Relaxed structures: F-43m GaAs(100) on P4/nmm BiOCl(001)

2 cells of GaAs(100) on 2 of BiOCl(001), with [001] along [110]; the film is strained by −2.5% and −2.5% in the plane and +2.4% along its normal. The learned potential PET-MAD placed the film on the substrate, for up to three pairs of terminations. DFT then relaxed up to 6 Å on each side of the interface, with the rest of the substrate held and the rest of the film rigid, and the same atoms of each slab alone.

The interface (16 As, 12 Bi, 12 Cl, 16 Ga and 12 O atoms), relaxed in r2SCAN+rVV10:
68
Lattice="3.8929 3.8929 0 -3.8929 3.8929 0 0 0 57.6" pbc="T T F"
Cl -1.947 3.897 7.297
Cl 1.946 3.897 7.297
Bi -0.005 1.946 8.673
Bi -0.005 5.839 8.673
O -0.001 0.004 9.927
O -1.948 1.949 9.925
O 1.945 1.949 9.925
O -0.001 3.897 9.927
Bi -1.948 3.898 11.175
Bi 1.944 3.897 11.175
Cl 0 1.946 12.515
Cl 0 5.839 12.515
Cl -1.946 3.893 14.69
Cl 1.946 3.893 14.69
Bi 0 1.946 16.02
Bi 0 5.839 16.02
O 0 0 17.278
O -1.946 1.947 17.278
O 1.946 1.946 17.278
O 0 3.893 17.278
Bi -1.946 3.893 18.536
Bi 1.946 3.893 18.536
Cl 0 1.946 19.867
Cl 0 5.839 19.867
Cl -1.946 3.893 22.042
Cl 1.946 3.893 22.042
Bi 0.001 1.947 23.37
Bi -0.004 5.84 23.37
O -1.948 1.947 24.621
O 1.946 1.948 24.625
O -0.001 3.894 24.624
O 3.892 3.893 24.623
Bi -1.948 3.89 25.872
Bi 1.946 3.898 25.872
Cl -0.073 1.948 27.202
Cl 0.07 5.84 27.202
Ga -1.95 1.95 29.43
As 1.943 3.568 29.731
As -1.95 4.225 29.731
Ga -0.004 0.003 31.245
Ga -0.004 3.896 31.245
As -0.017 1.949 32.704
As 0.01 5.842 32.704
Ga 1.943 1.949 34.134
Ga 1.943 5.842 34.152
As -1.95 3.896 35.586
As 1.943 3.896 35.586
Ga -0.004 0.003 37.032
Ga -0.004 3.896 37.032
As -0.004 1.949 38.478
As -0.004 5.842 38.478
Ga -1.95 1.949 39.924
Ga 1.943 1.949 39.924
As -1.95 3.896 41.369
As 1.943 3.896 41.369
Ga -0.004 0.003 42.815
Ga -0.004 3.896 42.815
As -0.004 1.949 44.261
As -0.004 5.842 44.261
Ga -1.95 1.949 45.707
Ga 1.943 1.949 45.707
As -1.948 3.901 47.144
As 1.946 3.889 47.146
Ga -0.001 0.006 48.622
Ga -0.002 3.896 48.622
As -0.329 1.951 50.156
As 0.331 5.845 50.157
Ga 1.949 1.948 50.272

The strained slab of F-43m GaAs(100) alone (16 As and 16 Ga atoms), relaxed in r2SCAN+rVV10:
32
Lattice="3.8929 3.8929 0 -3.8929 3.8929 0 0 0 34.56" pbc="T T F"
Ga 1.939 5.841 6.892
As 1.94 3.567 7.052
As -1.953 4.222 7.051
Ga -0.007 3.895 8.593
Ga 3.887 3.895 8.594
As -0.015 1.948 10.058
As 0 5.841 10.057
Ga 1.939 1.949 11.493
Ga 1.939 5.842 11.503
As -1.956 3.896 12.94
As 1.937 3.896 12.94
Ga -0.009 3.896 14.386
Ga 3.883 3.896 14.386
As -0.009 1.949 15.832
As -0.009 5.842 15.832
Ga 1.937 1.949 17.278
Ga 1.937 5.842 17.278
As -1.956 3.896 18.723
As 1.937 3.896 18.723
Ga -0.009 3.896 20.169
Ga 3.883 3.896 20.169
As -0.009 1.949 21.615
As -0.009 5.842 21.615
Ga 1.937 1.949 23.061
Ga 1.937 5.842 23.061
As -1.953 3.901 24.498
As 1.94 3.889 24.5
Ga -0.007 0.006 25.976
Ga -0.008 3.896 25.976
As -0.335 1.951 27.51
As 0.325 5.845 27.511
Ga 1.943 1.948 27.626

The interface (16 As, 12 Bi, 12 Cl, 16 Ga and 12 O atoms), relaxed in r2SCAN+rVV10:
68
Lattice="3.8929 3.8929 0 -3.8929 3.8929 0 0 0 60.48" pbc="T T F"
Cl -1.947 3.897 7.148
Cl 1.946 3.897 7.148
Bi -0.005 1.946 8.523
Bi -0.005 5.839 8.523
O -0.001 0.004 9.778
O -1.948 1.949 9.776
O 1.945 1.949 9.776
O -0.001 3.897 9.778
Bi -1.948 3.898 11.026
Bi 1.944 3.897 11.026
Cl 0 1.946 12.365
Cl 0 5.839 12.365
Cl -1.946 3.893 14.54
Cl 1.946 3.893 14.54
Bi 0 1.946 15.871
Bi 0 5.839 15.871
O 0 0 17.129
O -1.946 1.947 17.129
O 1.946 1.946 17.129
O 0 3.893 17.129
Bi -1.946 3.893 18.387
Bi 1.946 3.893 18.387
Cl 0 1.946 19.717
Cl 0 5.839 19.717
Cl -1.946 3.893 21.892
Cl 1.946 3.893 21.892
Bi -0.003 1.945 23.235
Bi 0.001 5.838 23.235
O -1.947 1.948 24.487
O 1.946 1.945 24.489
O -0.002 3.892 24.488
O 3.893 3.892 24.488
Bi -1.948 3.891 25.727
Bi 1.945 3.887 25.755
Cl 0.016 1.953 27.1
Cl -0.02 5.847 27.099
As 1.941 4.505 29.695
Ga 0.432 3.715 31.3
Ga 3.45 3.715 31.3
As 0.075 1.768 32.693
As -0.089 5.66 32.694
Ga 1.94 5.748 34.072
Ga -1.954 5.705 34.235
As -1.954 3.735 35.61
As 1.939 3.812 35.586
Ga -0.008 3.757 37.039
Ga -0.007 7.65 37.039
As -0.007 1.811 38.485
As -0.008 5.704 38.485
Ga -1.954 5.704 39.931
Ga 1.939 5.704 39.931
As -1.954 3.757 41.377
As 1.939 3.757 41.377
Ga -0.008 3.757 42.822
Ga -0.007 7.65 42.822
As -0.007 1.811 44.268
As -0.008 5.704 44.268
Ga -1.954 5.704 45.714
Ga 1.939 5.704 45.714
As -1.954 3.757 47.16
As 1.939 3.757 47.16
Ga 0.012 3.759 48.605
Ga -0.028 7.653 48.608
As -0.014 1.814 50.074
As -0.011 5.704 50.071
Ga -1.958 5.234 51.442
Ga -1.96 2.276 51.45
As -1.989 3.76 53.25

The strained slab of F-43m GaAs(100) alone (16 As and 16 Ga atoms), relaxed in r2SCAN+rVV10:
32
Lattice="3.8929 3.8929 0 -3.8929 3.8929 0 0 0 38.4" pbc="T T F"
As 1.934 3.772 7.325
Ga 0.47 3.814 9.131
Ga 3.396 3.814 9.133
As -0.017 1.868 10.515
As -0.007 5.761 10.515
Ga -1.958 5.742 11.975
Ga 1.935 5.779 11.985
As -1.958 3.817 13.433
As 1.935 3.812 13.414
Ga -0.012 3.818 14.864
Ga -0.012 7.71 14.864
As -0.012 1.871 16.31
As -0.012 5.764 16.31
Ga -1.958 5.764 17.756
Ga 1.934 5.764 17.756
As -1.958 3.818 19.201
As 1.934 3.818 19.201
Ga -0.012 3.818 20.647
Ga -0.012 7.71 20.647
As -0.012 1.871 22.093
As -0.012 5.764 22.093
Ga -1.958 5.764 23.539
Ga 1.934 5.764 23.539
As -1.958 3.818 24.985
As 1.934 3.818 24.985
Ga 0.008 3.819 26.43
Ga -0.032 7.714 26.433
As -0.019 1.875 27.899
As -0.015 5.764 27.896
Ga -1.965 2.337 29.275
Ga -1.963 5.295 29.267
As -1.994 3.821 31.075
